Relaxed point defects in Cu2BeSnSe4 (I-4)

Each is one defect in a periodic cell, named by the atoms that it adds and removes. Nearby atoms may have rearranged, and its site needn't be the most stable one. Unless it was free, the lattice is the bulk crystal's, which may come from another functional.

One interstitial C atom (Be6CCu12Se24Sn6, charge +1, atomic moments summing to 0.6 μB), loosely relaxed in r2SCAN:
49
Lattice="2.7966 -8.3898 -5.5078 2.7966 8.3898 -5.5078 8.3898 -2.7966 5.5078" pbc="T T T"
Cu 5.644 -2.886 -8.36
Se 6.854 -4.203 -6.766
Se 4.169 -1.756 -6.847
Se 6.892 1.901 -6.826
Se 4.285 4.346 -6.773
Se 9.834 -1.362 -6.726
C 5.721 0.881 -5.79
Be 5.59 -0.757 -5.59
Be 5.639 -5.596 -5.515
Cu 8.448 -2.915 -5.53
Be 11.122 -0.011 -5.486
Se 4.385 1.441 -4.577
Se 7.017 -6.846 -4.277
Se 9.822 -4.373 -4.257
Se 4.22 -4.332 -4.31
Se 12.563 -1.228 -4.252
Se 7.067 -1.464 -4.177
Se 9.744 1.271 -4.248
Se 6.972 4.464 -4.219
Se 4.145 6.927 -4.244
Cu 2.647 -5.359 -2.87
Cu 8.396 -5.584 -2.774
Cu 8.374 -0.002 -2.76
Sn 5.542 -8.283 -2.732
Sn 5.589 -2.892 -2.676
Sn 11.224 -2.827 -2.746
Sn 5.642 2.848 -2.748
Cu 2.595 -0.196 -2.567
Se 9.559 -7.064 -1.271
Se 9.68 -1.395 -1.276
Se 1.555 1.434 -1.257
Se 7.162 1.404 -1.257
Se 7.211 -4.202 -1.201
Se 4.098 -1.376 -1.223
Se 9.605 4.279 -1.239
Cu 11.156 0.088 -0.123
Cu 11.167 -11.128 -0.016
Be 8.431 -2.75 -0.002
Be 2.774 -2.698 0.033
Cu 5.647 0.023 -0.003
Be 8.409 2.815 -0.018
Cu 11.019 -5.756 0.05
Cu 5.672 -5.417 0.157
Se 9.804 -4.042 1.213
Se 7.01 -1.535 1.234
Se 9.789 1.518 1.186
Sn 8.313 -5.499 2.728
Sn 8.382 0.02 2.734
Cu 5.57 -2.678 2.785

One interstitial Ni atom (Be6Cu12NiSe24Sn6, charge +2, atomic moments summing to 1.8 μB), loosely relaxed in r2SCAN:
49
Lattice="2.7966 -8.3898 -5.5078 2.7966 8.3898 -5.5078 8.3898 -2.7966 5.5078" pbc="T T T"
Cu 5.712 -2.704 -8.156
Cu 5.576 2.824 -8.238
Se 6.855 -4.18 -6.702
Se 4.325 -1.402 -6.721
Se 9.897 -1.367 -6.727
Se 6.829 1.421 -6.748
Se 4.289 4.193 -6.743
Be 5.602 -5.596 -5.486
Cu 2.802 -2.801 -5.477
Cu 8.37 -2.758 -5.472
Be 5.574 0.028 -5.513
Cu 8.379 2.794 -5.506
Se 7.016 -6.872 -4.277
Se 4.185 -4.344 -4.251
Se 9.773 -4.318 -4.278
Se 12.61 -1.218 -4.276
Se 4.124 1.275 -4.305
Se 6.969 4.342 -4.304
Se 4.18 6.874 -4.275
Se 6.98 -1.22 -4.236
Se 9.748 1.256 -4.243
Sn 5.574 -8.363 -2.753
Cu 8.402 -5.591 -2.787
Sn 5.584 -2.793 -2.76
Sn 11.247 -2.813 -2.812
Cu 2.807 0.006 -2.759
Sn 5.5 2.849 -2.828
Sn 11.169 2.803 -2.762
Cu 8.375 0.019 -2.7
Cu 8.233 5.547 -2.69
Se 7.108 -4.242 -1.276
Se 9.618 -1.461 -1.267
Se 7.108 1.483 -1.272
Se 9.645 4.251 -1.269
Se 9.617 -6.943 -1.219
Se 4.062 -1.368 -1.242
Se 1.565 1.383 -1.231
Cu 11.186 -11.161 -0.002
Be 8.374 -8.364 0.012
Be 8.365 -2.884 -0.023
Be 2.778 -2.773 -0.025
Cu 5.705 -0.02 0.011
Cu 11.046 0.027 0.003
Be 8.393 2.877 -0.026
Ni 8.359 0.03 0.345
Se 9.789 -4.059 1.253
Se 6.941 -1.668 1.265
Se 9.829 1.69 1.276
Sn 8.379 0.015 2.872

One interstitial Ni atom (Be6Cu12NiSe24Sn6), relaxed in r2SCAN:
49
Lattice="2.7966 -8.3898 -5.5078 2.7966 8.3898 -5.5078 8.3898 -2.7966 5.5078" pbc="T T T"
Cu 5.724 -2.715 -8.196
Se 4.342 -1.414 -6.751
Se 6.831 1.406 -6.769
Se 4.311 4.192 -6.767
Se 6.869 -4.197 -6.744
Se 9.901 -1.37 -6.735
Be 5.636 -5.597 -5.494
Cu 2.816 -2.814 -5.493
Cu 8.376 -2.782 -5.499
Be 5.574 0.007 -5.521
Be 11.177 0.017 -5.49
Cu 8.378 2.786 -5.522
Se 7.045 -6.882 -4.295
Se 4.214 -4.359 -4.266
Se 9.793 -4.324 -4.298
Se 6.979 -1.238 -4.265
Se 12.597 -1.241 -4.292
Se 4.143 1.271 -4.333
Se 9.765 1.254 -4.26
Se 6.963 4.335 -4.314
Se 4.21 6.871 -4.296
Sn 5.597 -8.364 -2.773
Cu 2.78 -5.582 -2.765
Cu 8.433 -5.613 -2.803
Sn 5.604 -2.807 -2.76
Sn 11.208 -2.804 -2.78
Cu 2.818 0.009 -2.78
Sn 5.568 2.778 -2.797
Cu 8.387 -0.013 -2.737
Cu 8.227 5.544 -2.701
Se 7.135 -4.264 -1.294
Se 4.075 -1.378 -1.27
Se 9.657 4.263 -1.287
Se 9.632 -6.973 -1.214
Se 9.596 -1.454 -1.241
Se 1.592 1.393 -1.231
Se 7.19 1.442 -1.245
Be 8.366 -2.888 -0.006
Be 2.797 -2.78 -0.038
Cu 0.016 0.025 -0.017
Cu 5.721 -0.033 -0.009
Cu 11.053 0.03 -0.01
Be 8.429 2.878 -0.013
Ni 8.387 0.001 0.455
Se 9.805 -4.075 1.242
Se 6.945 -1.698 1.233
Se 9.844 1.697 1.241
Sn 8.379 -5.588 2.744
Sn 8.398 -0.005 2.852

One interstitial Ni atom (Be6Cu12NiSe24Sn6, charge -2), relaxed in r2SCAN:
49
Lattice="2.7966 -8.3898 -5.5078 2.7966 8.3898 -5.5078 8.3898 -2.7966 5.5078" pbc="T T T"
Cu 5.553 2.786 -8.29
Cu 5.733 -2.757 -8.191
Se 4.401 -1.471 -6.751
Se 6.816 1.392 -6.782
Se 4.312 4.208 -6.812
Se 6.831 -4.187 -6.717
Se 9.907 -1.368 -6.729
Be 5.647 -5.582 -5.454
Cu 8.408 -2.822 -5.501
Be 5.556 -0.023 -5.53
Cu 2.839 -2.754 -5.444
Se 4.164 1.275 -4.361
Se 6.966 4.382 -4.371
Se 7.06 -6.865 -4.261
Se 9.827 -4.386 -4.342
Se 6.992 -1.253 -4.298
Se 12.6 -1.248 -4.332
Se 9.748 1.287 -4.302
Se 4.206 6.837 -4.295
Se 4.198 -4.366 -4.237
Cu 8.377 0.013 -2.88
Sn 5.593 -8.382 -2.783
Cu 8.498 -5.636 -2.819
Sn 5.606 -2.789 -2.777
Cu 2.78 0.078 -2.832
Sn 11.153 -2.78 -2.701
Sn 5.659 2.746 -2.718
Cu 8.237 5.571 -2.726
Se 7.159 -4.264 -1.358
Se 4.029 -1.351 -1.343
Se 9.628 4.239 -1.314
Se 9.471 -1.289 -1.179
Se 9.604 -6.904 -1.117
Se 7.306 1.248 -1.142
Se 1.655 1.346 -1.121
Cu 5.558 -5.566 -0.079
Be 2.803 -2.764 -0.074
Be 8.392 -8.356 0.031
Be 8.302 -2.833 -0.047
Cu 5.607 -0.029 0.005
Cu 11.117 0.037 0.003
Be 8.473 2.796 -0.011
Cu 11.178 5.562 -0.029
Ni 8.413 -0.038 0.622
Se 9.774 -4 1.211
Se 6.849 -1.724 1.154
Se 9.913 1.706 1.231
Sn 8.378 -5.563 2.703
Sn 8.397 -0.009 2.992

One interstitial Ni atom (Be6Cu12NiSe24Sn6, charge -1, atomic moments summing to 0.8 μB), relaxed in r2SCAN:
49
Lattice="2.7966 -8.3898 -5.5078 2.7966 8.3898 -5.5078 8.3898 -2.7966 5.5078" pbc="T T T"
Cu 5.562 2.798 -8.282
Cu 5.728 -2.742 -8.188
Se 6.821 1.399 -6.778
Se 4.31 4.2 -6.789
Se 6.851 -4.195 -6.725
Se 4.375 -1.444 -6.747
Se 9.906 -1.365 -6.728
Be 5.641 -5.592 -5.468
Cu 2.833 -2.789 -5.47
Cu 8.393 -2.803 -5.5
Be 5.566 -0.007 -5.527
Se 4.143 1.269 -4.355
Se 7.054 -6.882 -4.281
Se 9.801 -4.362 -4.323
Se 6.981 -1.247 -4.286
Se 12.602 -1.238 -4.317
Se 9.757 1.281 -4.287
Se 6.965 4.356 -4.338
Se 4.211 6.855 -4.287
Se 4.209 -4.363 -4.246
Sn 5.597 -8.374 -2.774
Cu 8.45 -5.621 -2.809
Sn 5.603 -2.796 -2.769
Sn 11.19 -2.796 -2.752
Cu 2.809 0.041 -2.791
Cu 8.379 0.005 -2.835
Sn 5.601 2.758 -2.765
Cu 8.226 5.548 -2.703
Se 7.144 -4.251 -1.323
Se 4.06 -1.37 -1.294
Se 9.649 4.251 -1.297
Se 9.613 -6.933 -1.167
Se 9.526 -1.378 -1.229
Se 1.623 1.372 -1.172
Se 7.25 1.355 -1.207
Cu 5.563 -5.576 -0.059
Be 8.387 -8.358 0.024
Be 8.336 -2.853 -0.017
Be 2.797 -2.774 -0.049
Cu 0.008 -0.004 -0.014
Cu 5.684 -0.036 -0.002
Cu 11.068 0.027 -0.014
Be 8.454 2.836 -0.011
Ni 8.401 -0.024 0.54
Se 9.802 -4.035 1.229
Se 6.898 -1.716 1.211
Se 9.881 1.702 1.234
Sn 8.383 -5.571 2.722
Sn 8.396 -0.002 2.92

One interstitial Ni atom (Be6Cu12NiSe24Sn6, charge +1, atomic moments summing to 0.9 μB), relaxed in r2SCAN:
49
Lattice="2.7966 -8.3898 -5.5078 2.7966 8.3898 -5.5078 8.3898 -2.7966 5.5078" pbc="T T T"
Cu 5.613 -2.751 -8.283
Cu 5.585 2.79 -8.27
Sn 8.357 -0.023 -8.229
Se 6.845 -4.17 -6.773
Se 9.943 -1.383 -6.753
Se 4.335 4.186 -6.753
Se 4.368 -1.418 -6.723
Se 6.834 1.413 -6.742
Be 5.58 -5.561 -5.56
Cu 8.338 -2.731 -5.567
Cu 2.817 -2.8 -5.489
Be 5.594 0.015 -5.498
Be 11.172 0.017 -5.486
Cu 2.819 2.789 -5.513
Cu 8.365 2.788 -5.491
Be 5.569 5.589 -5.501
Se 6.974 -6.847 -4.284
Se 4.195 -4.358 -4.262
Se 9.77 -4.242 -4.304
Se 6.981 -1.253 -4.255
Se 12.574 -1.251 -4.26
Se 4.184 1.247 -4.263
Se 9.769 1.264 -4.253
Se 6.977 4.344 -4.268
Se 4.183 6.883 -4.299
Sn 5.58 -2.806 -2.761
Cu 8.486 -0.124 -2.796
Cu 2.755 0.032 -2.767
Sn 5.563 2.813 -2.779
Cu 8.362 5.588 -2.758
Cu 8.351 -5.548 -2.678
Sn 11.244 -2.796 -2.698
Sn 11.185 2.793 -2.744
Se 3.997 -1.414 -1.279
Se 1.519 1.435 -1.273
Se 7.174 1.364 -1.322
Se 9.651 4.227 -1.256
Se 9.642 -6.957 -1.216
Se 7.099 -4.184 -1.211
Se 9.665 -1.421 -1.206
Cu 11.184 -11.142 -0.018
Be 8.407 -2.814 0.016
Cu 5.521 -0.136 0.012
Be 8.48 2.79 -0.026
Ni 6.569 1.874 0.88
Se 9.791 -4.072 1.248
Se 9.844 1.545 1.237
Se 6.987 -1.573 1.253
Sn 8.361 0.047 2.725

One interstitial Co atom (Be6CoCu12Se24Sn6, charge +3, atomic moments summing to 1.9 μB), loosely relaxed in r2SCAN:
49
Lattice="2.7966 -8.3898 -5.5078 2.7966 8.3898 -5.5078 8.3898 -2.7966 5.5078" pbc="T T T"
Cu 5.591 -2.796 -8.276
Sn 8.214 -0.002 -8.254
Cu 5.571 2.805 -8.25
Se 6.864 -4.171 -6.778
Se 4.354 -1.392 -6.776
Se 9.917 -1.334 -6.76
Se 4.309 4.188 -6.764
Se 6.819 1.465 -6.708
Be 5.559 -5.522 -5.607
Cu 13.965 -2.784 -5.502
Be 5.586 0.017 -5.527
Cu 8.381 2.826 -5.474
Cu 8.353 -2.838 -5.446
Cu 2.914 -2.714 -5.431
Be 11.179 0.054 -5.443
Se 4.19 -4.37 -4.251
Se 9.76 -4.363 -4.257
Se 7.012 -1.229 -4.273
Se 12.58 -1.241 -4.257
Se 4.163 1.248 -4.281
Se 6.991 4.363 -4.253
Se 4.145 6.821 -4.313
Se 6.991 -6.908 -4.235
Se 9.737 1.272 -4.234
Co 8.606 -8.378 -2.895
Sn 5.61 -2.79 -2.795
Sn 11.176 -2.801 -2.776
Cu 2.812 0.003 -2.756
Sn 5.586 2.786 -2.792
Sn 11.162 2.814 -2.753
Cu 8.404 -5.645 -2.723
Cu 8.384 -0.002 -2.73
Cu 8.378 5.62 -2.728
Se 7.107 -4.232 -1.27
Se 4.052 -1.409 -1.277
Se 7.108 1.39 -1.25
Se 9.649 -1.394 -1.246
Se 1.556 1.357 -1.225
Se 9.634 4.221 -1.235
Se 9.672 -6.949 -1.146
Be 8.472 -2.898 -0.13
Be 2.8 -2.812 -0.043
Cu 5.591 -0.025 -0.024
Cu 11.185 0.011 -0.003
Be 8.371 2.805 -0.033
Se 9.799 -4.054 1.25
Se 6.983 -1.602 1.191
Se 9.807 1.567 1.217
Sn 8.503 -0.012 2.736

One interstitial Co atom (Be6CoCu12Se24Sn6, charge +1, atomic moments summing to 2 μB), loosely relaxed in r2SCAN:
49
Lattice="2.7966 -8.3898 -5.5078 2.7966 8.3898 -5.5078 8.3898 -2.7966 5.5078" pbc="T T T"
Cu 5.587 -2.776 -8.325
Sn 8.305 -0.005 -8.25
Se 6.826 -4.188 -6.803
Se 4.375 -1.384 -6.785
Se 4.343 4.195 -6.758
Se 9.886 -1.413 -6.69
Se 6.843 1.439 -6.725
Be 5.54 -5.537 -5.593
Be 5.603 0.012 -5.51
Cu 8.392 2.807 -5.488
Cu 8.293 -2.908 -5.424
Cu 2.903 -2.694 -5.437
Be 11.186 0.007 -5.449
Se 6.935 -6.845 -4.292
Se 9.779 -4.367 -4.256
Se 4.189 -4.343 -4.271
Se 12.602 -1.258 -4.265
Se 7.002 -1.245 -4.271
Se 4.196 1.26 -4.283
Se 4.188 6.842 -4.311
Se 9.778 1.259 -4.248
Se 7.013 4.353 -4.246
Co 8.418 -8.4 -2.784
Cu 8.371 -5.69 -2.755
Cu 2.799 -5.589 -2.759
Sn 5.595 -2.786 -2.761
Sn 11.183 -2.794 -2.768
Cu 2.816 0.006 -2.782
Cu 8.377 0.009 -2.753
Sn 5.6 2.795 -2.765
Sn 11.184 2.801 -2.748
Se 7.124 -4.22 -1.273
Se 4.047 -1.396 -1.257
Se 9.646 -1.396 -1.256
Se 1.55 1.381 -1.26
Se 9.637 4.212 -1.257
Se 9.675 -6.958 -1.174
Se 7.122 1.394 -1.242
Be 8.439 -2.855 -0.097
Be 2.816 -2.807 -0.006
Cu 5.576 -0.005 0.049
Cu 11.193 0.001 -0.016
Be 8.383 2.809 -0.023
Se 9.787 -4.045 1.233
Se 7.025 -1.563 1.2
Se 9.803 1.558 1.196
Sn 8.445 0.016 2.733
Cu 5.604 -2.708 2.764
Cu 8.39 -2.795 5.483

One interstitial Co atom (Be6CoCu12Se24Sn6, charge -1, atomic moments summing to 1.9 μB), loosely relaxed in r2SCAN:
49
Lattice="2.7966 -8.3898 -5.5078 2.7966 8.3898 -5.5078 8.3898 -2.7966 5.5078" pbc="T T T"
Cu 5.568 2.798 -8.276
Cu 5.726 -2.732 -8.183
Se 6.827 1.4 -6.772
Se 4.313 4.199 -6.786
Se 6.854 -4.185 -6.723
Se 4.378 -1.438 -6.74
Se 9.905 -1.358 -6.727
Be 5.651 -5.586 -5.472
Cu 2.843 -2.789 -5.465
Cu 8.386 -2.784 -5.495
Be 5.57 -0.004 -5.519
Se 4.139 1.271 -4.361
Se 7.055 -6.889 -4.286
Se 9.811 -4.338 -4.314
Se 6.993 -1.23 -4.252
Se 12.62 -1.226 -4.332
Se 9.742 1.262 -4.251
Se 6.959 4.357 -4.337
Se 4.208 6.858 -4.29
Se 4.216 -4.364 -4.243
Sn 5.594 -8.374 -2.775
Cu 8.475 -5.643 -2.832
Sn 5.611 -2.807 -2.764
Sn 11.226 -2.784 -2.765
Cu 2.801 0.038 -2.812
Sn 5.581 2.77 -2.78
Cu 8.385 -0.009 -2.74
Cu 8.218 5.56 -2.705
Se 7.148 -4.294 -1.348
Se 4.047 -1.373 -1.316
Se 9.652 4.269 -1.311
Se 9.616 -6.923 -1.154
Se 9.549 -1.422 -1.195
Se 1.645 1.372 -1.174
Se 7.238 1.402 -1.184
Be 8.386 -8.348 0.031
Cu 5.569 -5.588 -0.036
Be 8.319 -2.904 -0.039
Be 2.8 -2.77 -0.046
Cu 0.021 0.003 -0.031
Cu 5.681 -0.046 -0.03
Cu 11.055 0.041 -0.006
Be 8.462 2.88 -0.014
Co 8.351 -0.028 0.502
Se 6.853 -1.769 1.147
Se 9.785 -4.05 1.231
Se 9.891 1.732 1.211
Sn 8.378 -5.581 2.732
Sn 8.384 -0.02 2.935

One interstitial Co atom (Be6CoCu12Se24Sn6, charge -3), loosely relaxed in r2SCAN:
49
Lattice="2.7966 -8.3898 -5.5078 2.7966 8.3898 -5.5078 8.3898 -2.7966 5.5078" pbc="T T T"
Cu 5.746 -2.814 -8.152
Se 4.326 4.215 -6.857
Se 4.403 -1.497 -6.758
Se 6.793 1.386 -6.77
Se 6.872 -4.256 -6.73
Se 9.882 -1.362 -6.73
Be 5.67 -5.609 -5.46
Cu 8.394 -2.84 -5.51
Be 5.526 -0.041 -5.536
Be 11.157 0.027 -5.465
Cu 2.841 -2.783 -5.449
Se 12.595 -1.248 -4.352
Se 4.137 1.27 -4.405
Se 6.946 4.436 -4.414
Se 9.833 -4.386 -4.348
Se 6.98 -1.26 -4.304
Se 9.709 1.269 -4.275
Se 4.173 6.823 -4.293
Se 7.073 -6.859 -4.237
Se 4.223 -4.376 -4.247
Sn 5.565 -8.382 -2.796
Cu 2.771 -5.615 -2.808
Cu 8.499 -5.609 -2.806
Sn 5.602 -2.789 -2.757
Cu 8.317 0.01 -2.849
Cu 2.774 0.1 -2.847
Sn 5.744 2.672 -2.751
Cu 8.213 5.639 -2.785
Sn 11.14 -2.768 -2.687
Se 4.015 -1.327 -1.355
Se 9.59 4.277 -1.371
Se 7.147 -4.275 -1.331
Se 9.554 -6.899 -1.09
Se 9.422 -1.285 -1.127
Se 1.668 1.307 -1.088
Se 7.374 1.184 -0.989
Cu 5.531 -5.571 -0.054
Be 2.78 -2.733 -0.096
Cu 11.132 0.051 -0.053
Be 8.298 -2.855 -0.02
Cu 5.571 -0.028 0.026
Be 8.494 2.833 -0.015
Cu 11.148 5.541 -0.048
Co 8.579 -0.015 0.643
Se 10.006 1.79 1.142
Se 9.778 -4.014 1.215
Se 6.907 -1.662 1.169
Sn 8.35 -5.56 2.698
Sn 8.427 0.037 3.026

One interstitial Co atom (Be6CoCu12Se24Sn6, charge -2, atomic moments summing to 1.1 μB), loosely relaxed in r2SCAN:
49
Lattice="2.7966 -8.3898 -5.5078 2.7966 8.3898 -5.5078 8.3898 -2.7966 5.5078" pbc="T T T"
Cu 5.551 2.792 -8.282
Cu 5.754 -2.752 -8.204
Se 4.397 -1.489 -6.776
Se 6.813 1.39 -6.782
Se 4.304 4.206 -6.799
Se 6.829 -4.182 -6.721
Se 9.9 -1.359 -6.723
Be 5.523 -0.036 -5.558
Be 5.665 -5.571 -5.452
Cu 2.851 -2.764 -5.451
Cu 8.403 -2.826 -5.506
Se 4.112 1.266 -4.425
Se 6.944 4.372 -4.359
Se 7.081 -6.876 -4.271
Se 9.84 -4.373 -4.348
Se 6.963 -1.261 -4.321
Se 12.616 -1.239 -4.345
Se 9.762 1.291 -4.312
Se 4.221 6.857 -4.3
Se 4.209 -4.361 -4.226
Cu 8.353 0.014 -2.943
Sn 5.599 -8.37 -2.78
Cu 8.511 -5.629 -2.83
Sn 5.617 -2.794 -2.77
Cu 2.814 0.066 -2.824
Sn 11.152 -2.748 -2.687
Sn 5.618 2.704 -2.735
Cu 8.203 5.55 -2.703
Se 7.155 -4.281 -1.352
Se 4.061 -1.349 -1.326
Se 9.646 4.254 -1.308
Se 9.379 -1.272 -1.166
Se 9.612 -6.905 -1.122
Se 7.361 1.247 -1.146
Se 1.679 1.354 -1.125
Cu 5.545 -5.567 -0.062
Be 2.811 -2.762 -0.06
Be 8.408 -8.359 0.028
Be 8.295 -2.862 -0.036
Cu 5.699 -0.051 0.016
Cu 11.026 0.051 -0.013
Be 8.477 2.824 -0.018
Co 8.371 -0.011 0.643
Se 9.778 -4.017 1.221
Se 6.86 -1.767 1.21
Se 9.911 1.738 1.24
Sn 8.375 -5.57 2.715
Sn 8.419 -0.006 3.034
Cu 8.403 -2.809 5.472

One interstitial Co atom (Be6CoCu12Se24Sn6, atomic moments summing to 1.1 μB), loosely relaxed in r2SCAN:
49
Lattice="2.7966 -8.3898 -5.5078 2.7966 8.3898 -5.5078 8.3898 -2.7966 5.5078" pbc="T T T"
Cu 5.72 -2.714 -8.186
Se 6.835 1.408 -6.768
Se 4.315 4.195 -6.77
Se 6.869 -4.193 -6.737
Se 4.347 -1.412 -6.744
Se 9.902 -1.364 -6.735
Be 5.642 -5.591 -5.49
Cu 2.829 -2.81 -5.483
Cu 8.376 -2.775 -5.498
Be 5.578 0.009 -5.521
Be 11.175 0.022 -5.485
Cu 8.376 2.787 -5.516
Se 7.044 -6.891 -4.298
Se 4.22 -4.356 -4.261
Se 9.8 -4.318 -4.297
Se 12.607 -1.231 -4.301
Se 4.138 1.265 -4.344
Se 6.96 4.334 -4.315
Se 4.213 6.873 -4.29
Se 6.985 -1.232 -4.249
Se 9.757 1.249 -4.243
Sn 5.597 -8.366 -2.771
Cu 2.782 -5.58 -2.762
Cu 8.443 -5.628 -2.814
Sn 5.609 -2.813 -2.76
Sn 11.232 -2.796 -2.788
Cu 2.816 0.008 -2.786
Sn 5.552 2.784 -2.807
Cu 8.381 -0.01 -2.696
Cu 8.221 5.551 -2.704
Se 7.134 -4.285 -1.312
Se 4.064 -1.386 -1.281
Se 9.662 4.274 -1.302
Se 9.631 -6.96 -1.2
Se 9.598 -1.472 -1.222
Se 1.606 1.384 -1.216
Se 7.189 1.466 -1.217
Be 8.349 -2.918 -0.024
Be 2.796 -2.78 -0.029
Cu 0.019 0.021 -0.012
Cu 5.72 -0.047 -0.03
Cu 11.044 0.037 -0.013
Be 8.446 2.907 -0.019
Co 8.364 -0.001 0.434
Se 9.794 -4.078 1.24
Se 6.905 -1.741 1.19
Se 9.873 1.726 1.213
Sn 8.378 -5.592 2.743
Sn 8.39 -0.012 2.874

One interstitial Co atom (Be6CoCu12Se24Sn6, charge +2, atomic moments summing to 1.1 μB), loosely relaxed in r2SCAN:
49
Lattice="2.7966 -8.3898 -5.5078 2.7966 8.3898 -5.5078 8.3898 -2.7966 5.5078" pbc="T T T"
Cu 5.568 -2.762 -8.303
Sn 8.374 -0.01 -8.259
Cu 5.58 2.799 -8.249
Se 6.818 -4.168 -6.783
Se 4.342 -1.407 -6.75
Se 9.921 -1.397 -6.753
Se 6.851 1.415 -6.754
Se 4.307 4.188 -6.752
Cu 8.311 -2.747 -5.564
Cu 2.799 -8.343 -5.499
Be 5.591 -5.553 -5.543
Cu 2.825 -2.786 -5.493
Be 5.585 0.02 -5.528
Be 11.161 0.011 -5.505
Cu 8.37 2.795 -5.493
Se 6.999 -6.84 -4.284
Se 4.176 -4.357 -4.264
Se 9.746 -4.257 -4.317
Se 6.978 -1.238 -4.267
Se 12.576 -1.236 -4.258
Se 4.162 1.266 -4.294
Se 9.758 1.258 -4.261
Se 6.978 4.353 -4.273
Se 4.171 6.86 -4.287
Sn 5.583 -2.798 -2.779
Cu 8.425 -0.059 -2.784
Cu 2.804 0.021 -2.779
Sn 5.543 2.826 -2.793
Cu 8.349 5.607 -2.764
Sn 11.195 -2.786 -2.725
Cu 8.349 -5.576 -2.645
Se 4.024 -1.409 -1.276
Se 7.133 1.408 -1.325
Se 9.674 4.256 -1.276
Se 9.666 -6.983 -1.222
Se 7.096 -4.183 -1.214
Se 9.629 -1.391 -1.226
Se 1.575 1.375 -1.232
Be 8.433 2.876 -0.1
Be 2.776 -2.797 -0.02
Be 8.404 -2.806 -0.009
Cu 5.563 -0.13 0.007
Cu 11.155 0.013 -0.007
Co 6.912 1.649 1.149
Se 9.8 -4.054 1.241
Se 9.743 1.557 1.234
Se 6.996 -1.562 1.261
Sn 8.386 -5.592 2.739
Sn 8.407 -0.043 2.799
